Relaxed structures from a DFT study of the Σ3 (112)[1-10] symmetric tilt grain boundary in rock-salt ZrN

They can include metastable forms and reference structures, such as a clean host or a free molecule. Learned potentials proposed many of the starting structures, and made any amorphous part.

One form of the boundary (ZrN), relaxed in r2SCAN:
{"group": "Pmc2_1", "cell": {"a": 3.243, "b": 7.943, "c": 26.14}, "sites": [["N", "2a", 0, 0.0376, 0.464], ["N", "2a", 0, 0.0406, 0.2557], ["N", "2a", 0, 0.2958, 0.0379], ["N", "2a", 0, 0.2978, 0.8202], ["N", "2a", 0, 0.3677, 0.6068], ["N", "2a", 0, 0.3732, 0.3959], ["N", "2b", 0.5, 0.0398, 0.358], ["N", "2b", 0.5, 0.0437, 0.5722], ["N", "2b", 0.5, 0.2809, 0.1391], ["N", "2b", 0.5, 0.2959, 0.9297], ["N", "2b", 0.5, 0.3039, 0.7204], ["N", "2b", 0.5, 0.3697, 0.2832], ["N", "2b", 0.5, 0.3715, 0.5014], ["Zr", "2a", 0, 0.127, 0.1068], ["Zr", "2a", 0, 0.1327, 0.8936], ["Zr", "2a", 0, 0.2027, 0.5368], ["Zr", "2a", 0, 0.212, 0.3224], ["Zr", "2a", 0, 0.4502, 0.7508], ["Zr", "2a", 0, 0.4589, 0.9659], ["Zr", "2b", 0.5, 0.121, 0.7853], ["Zr", "2b", 0.5, 0.1266, 0.0016], ["Zr", "2b", 0.5, 0.1901, 0.2148], ["Zr", "2b", 0.5, 0.2043, 0.4289], ["Zr", "2b", 0.5, 0.2215, 0.6449], ["Zr", "2b", 0.5, 0.4584, 0.0773], ["Zr", "2b", 0.5, 0.4647, 0.8571]]}

One form of the boundary (52 N and 52 Zr atoms), relaxed in r2SCAN:
104
Lattice="6.4854 0 0 3.2427 7.943 0 0 0 25.7588" pbc="T T T"
Zr 3.243 2.608 0.948
Zr 6.485 2.669 0.857
N 3.243 6.623 0.889
N 6.485 6.639 0.897
N 1.634 3.944 1.832
N 4.851 3.944 1.832
Zr 4.853 7.902 1.922
Zr 8.118 7.902 1.922
N 6.485 1.368 2.695
Zr 6.485 5.24 2.748
Zr 3.243 5.348 2.74
N 3.243 1.26 2.874
Zr 1.524 2.533 3.724
Zr 4.961 2.533 3.724
N 4.924 6.551 3.704
N 8.046 6.551 3.704
N 6.485 3.926 4.519
Zr 3.243 0.061 4.721
N 1.621 1.274 5.477
N 4.864 1.274 5.477
Zr 4.864 5.22 5.477
Zr 8.107 5.22 5.477
Zr 6.485 0.061 6.232
N 3.243 3.926 6.435
Zr 1.718 2.533 7.229
Zr 4.767 2.533 7.229
N 4.804 6.551 7.249
N 8.167 6.551 7.249
N 6.485 1.26 8.079
Zr 3.243 5.24 8.205
Zr 6.485 5.348 8.213
N 3.243 1.368 8.258
Zr 4.875 7.902 9.031
Zr 8.096 7.902 9.031
N 4.877 3.944 9.121
N 8.094 3.944 9.121
Zr 6.485 2.608 10.005
Zr 3.243 2.669 10.096
N 3.243 6.639 10.056
N 6.485 6.623 10.064
N 1.615 1.31 10.979
N 4.87 1.31 10.979
Zr 4.867 5.283 10.956
Zr 8.103 5.283 10.956
Zr 3.243 0.004 11.898
N 3.243 3.971 11.916
N 6.485 3.971 11.916
Zr 3.243 7.939 11.935
Zr 1.618 2.66 12.876
Zr 4.867 2.66 12.876
N 4.87 6.633 12.854
N 8.101 6.633 12.854
Zr 3.243 5.274 13.737
N 3.243 1.304 13.776
N 6.485 1.32 13.769
Zr 6.485 5.335 13.827
N 4.877 3.999 14.712
N 8.094 3.999 14.712
Zr 1.611 0.041 14.802
Zr 4.875 0.041 14.802
Zr 6.485 2.595 15.619
Zr 3.243 2.703 15.627
N 3.243 6.575 15.574
N 6.485 6.683 15.753
N 1.682 1.392 16.584
N 4.804 1.392 16.584
Zr 4.767 5.41 16.604
Zr 8.204 5.41 16.604
N 3.243 4.017 17.398
Zr 6.485 7.882 17.6
Zr 1.621 2.723 18.356
Zr 4.864 2.723 18.356
N 4.864 6.669 18.356
N 8.107 6.669 18.356
Zr 3.243 7.882 19.112
N 6.485 4.017 19.314
N 1.561 1.392 20.128
N 4.924 1.392 20.128
Zr 4.961 5.41 20.108
Zr 8.01 5.41 20.108
N 3.243 6.683 20.959
Zr 3.243 2.595 21.093
Zr 6.485 2.703 21.084
N 6.485 6.575 21.138
Zr 1.632 0.041 21.91
Zr 4.853 0.041 21.91
N 1.634 3.999 22
N 4.851 3.999 22
N 3.243 1.32 22.943
N 6.485 1.304 22.936
Zr 3.243 5.335 22.885
Zr 6.485 5.274 22.975
Zr 1.625 2.66 23.836
Zr 4.861 2.66 23.836
N 4.858 6.633 23.858
N 8.113 6.633 23.858
Zr 6.485 0.004 24.814
N 3.243 3.971 24.796
N 6.485 3.971 24.796
Zr 6.485 7.939 24.777
N 1.627 1.31 25.733
N 4.858 1.31 25.733
Zr 4.861 5.283 25.755
Zr 8.11 5.283 25.755

One form of the boundary (ZrN), relaxed in r2SCAN:
{"group": "Pmmn", "origin": 2, "cell": {"a": 3.243, "b": 25.247, "c": 7.943}, "sites": [["N", "2a", 0.25, 0.25, 0.1973], ["N", "4e", 0.25, 0.0171, 0.1635], ["N", "4e", 0.25, 0.0935, 0.8367], ["N", "4e", 0.25, 0.1672, 0.5126], ["N", "4e", 0.25, 0.5548, 0.497], ["N", "4e", 0.25, 0.6303, 0.8409], ["N", "4e", 0.25, 0.6982, 0.1676], ["Zr", "2a", 0.25, 0.25, 0.6882], ["Zr", "4e", 0.25, 0.017, 0.6671], ["Zr", "4e", 0.25, 0.0919, 0.3333], ["Zr", "4e", 0.25, 0.1741, 0.0057], ["Zr", "4e", 0.25, 0.5572, 0.9954], ["Zr", "4e", 0.25, 0.6304, 0.3309], ["Zr", "4e", 0.25, 0.6958, 0.6584]]}

One form of the boundary (ZrN), relaxed in r2SCAN:
{"group": "Pmc2_1", "cell": {"a": 3.243, "b": 7.943, "c": 25.905}, "sites": [["N", "2a", 0, 0.0031, 0.343], ["N", "2a", 0, 0.0072, 0.5543], ["N", "2a", 0, 0.3076, 0.2688], ["N", "2a", 0, 0.3238, 0.1284], ["N", "2a", 0, 0.3289, 0.9085], ["N", "2a", 0, 0.3405, 0.696], ["N", "2a", 0, 0.3461, 0.4826], ["N", "2b", 0.5, 0.0066, 0.4467], ["N", "2b", 0.5, 0.0126, 0.6603], ["N", "2b", 0.5, 0.3254, 0.0169], ["N", "2b", 0.5, 0.3325, 0.8066], ["N", "2b", 0.5, 0.3425, 0.3711], ["N", "2b", 0.5, 0.3445, 0.5912], ["Zr", "2a", 0, 0.1509, 0.1984], ["Zr", "2a", 0, 0.1574, 0.9828], ["Zr", "2a", 0, 0.1691, 0.6269], ["Zr", "2a", 0, 0.1748, 0.4115], ["Zr", "2a", 0, 0.4872, 0.0543], ["Zr", "2a", 0, 0.4998, 0.8271], ["Zr", "2b", 0.5, 0.1609, 0.3048], ["Zr", "2b", 0.5, 0.1609, 0.8735], ["Zr", "2b", 0.5, 0.1626, 0.0914], ["Zr", "2b", 0.5, 0.1786, 0.5173], ["Zr", "2b", 0.5, 0.2015, 0.7361], ["Zr", "2b", 0.5, 0.4933, 0.9443], ["Zr", "2b", 0.5, 0.4987, 0.1619]]}

The cleaved cell (26 N and 26 Zr atoms), relaxed in r2SCAN with forces of up to 0.13 eV/Å left:
52
Lattice="3.2427 0 0 0 7.943 0 0 0 38.2472" pbc="T T F"
N 2.434 6.424 6.589
Zr 0.812 5.311 7.251
Zr 2.434 7.822 8.084
N 2.434 3.905 8.16
Zr 0.812 2.626 9.043
N 0.812 6.551 9.034
N 2.434 1.291 10.002
Zr 2.434 5.25 10.067
N 0.812 3.865 10.91
Zr 0.812 7.899 10.917
Zr 2.434 2.59 11.864
N 2.434 6.621 11.926
N 0.812 1.269 12.801
Zr 0.812 5.241 12.772
N 2.434 3.943 13.721
Zr 2.434 7.921 13.797
Zr 0.812 2.61 14.689
N 0.812 6.593 14.688
N 2.434 1.208 15.623
Zr 2.434 5.281 15.651
N 0.812 4.053 16.578
Zr 0.812 0.039 16.775
Zr 2.434 2.685 17.28
N 2.434 6.584 17.349
N 0.812 1.499 18.649
Zr 0.812 5.41 18.656
Zr 2.434 2.637 20.023
N 2.434 6.542 19.967
Zr 0.812 7.922 20.595
N 0.812 4.004 20.742
N 2.434 1.193 21.688
Zr 2.434 5.237 21.666
Zr 0.812 2.574 22.641
N 0.812 6.567 22.62
Zr 2.434 7.907 23.512
N 2.434 3.922 23.603
N 0.812 1.233 24.52
Zr 0.812 5.215 24.539
Zr 2.434 2.562 25.439
N 2.434 6.557 25.417
N 0.812 3.926 26.36
Zr 0.812 7.852 26.4
N 2.434 1.199 27.332
Zr 2.434 5.246 27.345
Zr 0.812 2.576 28.181
N 0.812 6.558 28.268
N 2.434 3.891 29.215
Zr 2.434 7.902 29.213
N 0.812 1.246 30.09
Zr 0.812 5.16 30.165
Zr 2.434 2.644 31
N 0.812 3.757 31.659

The cleaved cell (26 N and 26 Zr atoms, net moment 0.2 μB), relaxed in r2SCAN with forces of up to 0.11 eV/Å left:
52
Lattice="3.2427 0 0 0 7.943 0 0 0 38.2472" pbc="T T F"
Zr 2.434 2.589 6.951
N 0.812 1.314 7.681
Zr 0.812 5.271 7.793
Zr 2.434 0.067 8.665
N 2.434 3.971 8.656
Zr 0.812 2.654 9.605
N 0.812 6.597 9.575
Zr 2.434 5.293 10.481
N 2.434 1.294 10.554
Zr 0.812 7.899 11.445
N 0.812 3.977 11.491
Zr 2.434 2.619 12.423
N 2.434 6.607 12.418
N 0.812 1.291 13.313
Zr 0.812 5.293 13.332
N 2.434 3.968 14.237
Zr 2.434 0.02 14.324
Zr 0.812 2.635 15.191
N 0.812 6.639 15.242
N 2.434 1.26 16.162
Zr 2.434 5.288 16.162
N 0.812 4.05 17.107
Zr 0.812 0.01 17.233
Zr 2.434 2.693 17.825
N 2.434 6.592 17.884
N 0.812 1.573 19.19
Zr 0.812 5.474 19.195
N 2.434 6.637 20.501
Zr 2.434 2.739 20.565
Zr 0.812 0.098 21.079
N 0.812 4.103 21.277
N 2.434 1.262 22.236
Zr 2.434 5.342 22.209
Zr 0.812 2.651 23.148
N 0.812 6.66 23.141
Zr 2.434 0.019 24.068
N 2.434 3.989 24.112
N 0.812 1.314 25.066
Zr 0.812 5.315 25.084
N 2.434 6.673 25.936
Zr 2.434 2.673 25.959
N 0.812 3.908 26.927
Zr 0.812 7.898 26.94
N 2.434 1.31 27.847
Zr 2.434 5.266 27.753
N 0.812 6.562 28.817
Zr 0.812 2.598 28.899
N 2.434 3.949 29.591
Zr 2.434 0.027 30.013
N 0.812 1.219 30.392
Zr 0.812 5.316 30.588
N 2.434 6.338 31.296
